FrLuS2 (P63/mmc)

FrLuS2 was derived from FrLuSe2 (P63/mmc; itself a constructed crystal) by replacing Se by S.

We optimised the atoms and lattice with plane-wave r2SCAN in our DFT code, keeping the symmetry. We then ran the hybrid HSE06 (VASP) on the result. For comparison we relaxed it with PBEsol (our DFT code) and r2SCAN+SOC (our DFT code).

Computing times, on virtual CPUs of a shared AMD EPYC server
Method | k-points | One run
r2SCAN (our DFT code) | 8×8×2 | 42 s on 1 CPU
PBEsol (our DFT code) | 8×8×2 | 39 s on 1 CPU
r2SCAN+SOC (our DFT code) | 8×8×2 | 33 s on 2 CPUs
HSE06 (VASP) | 4×4×1 | not given
DD-r2SCANH (our DFT code) | 4×4×1 | 37 s on 1 CPU
One run is the wall time to compute the 8-atom cell from scratch, at fixed geometry with those k-points, plus any analysis of its bands, orbitals and charges, which differs between methods. One run of DD-r2SCANH (our DFT code) leaves out the run for its permittivity.

The formation energy's elemental references include the S8 molecule.

Property | Method and value
Band gap (eV) | r2SCAN gives 2.44, HSE06 gives 3.01, PBEsol gives 1.79, r2SCAN+SOC gives 2.37
Formation energy (eV/atom) | r2SCAN gives −2.057, PBEsol gives −1.801, r2SCAN+SOC gives −2.057
Volume per atom (Å³) | r2SCAN gives 28.58, PBEsol gives 27.40, r2SCAN+SOC gives 28.50
Mean static permittivity | r2SCAN gives 12.0, PBEsol gives 13.3
Bulk modulus (GPa) | PBEsol gives 48
Harmonic-mean electron mass (m_e) | r2SCAN gives 0.441, PBEsol gives 0.419, r2SCAN+SOC gives 0.444

In r2SCAN the gap is indirect; the valence edge is mainly S p; the conduction edge is mainly Lu d and Fr s. HLE16 in the program VASP disagrees on the harmonic-mean electron mass, giving 0.620 m_e.

At 0 K, r2SCAN finds no imaginary vibration at the zone centre.

The crystal is hexagonal (P63/mmc). Its primitive cell in fractional coordinates:
a, b, c = 4.019, 4.019, 16.349 Å; α, β, γ = 90°, 90°, 120°
S 0.3333 0.6667 0.5873
S 0.6667 0.3333 0.4127
S 0.6667 0.3333 0.0873
S 0.3333 0.6667 0.9127
Lu 0 0 0
Lu 0 0 0.5
Fr 0.3333 0.6667 0.25
Fr 0.6667 0.3333 0.75

Lu has 6 S at 2.72 Å.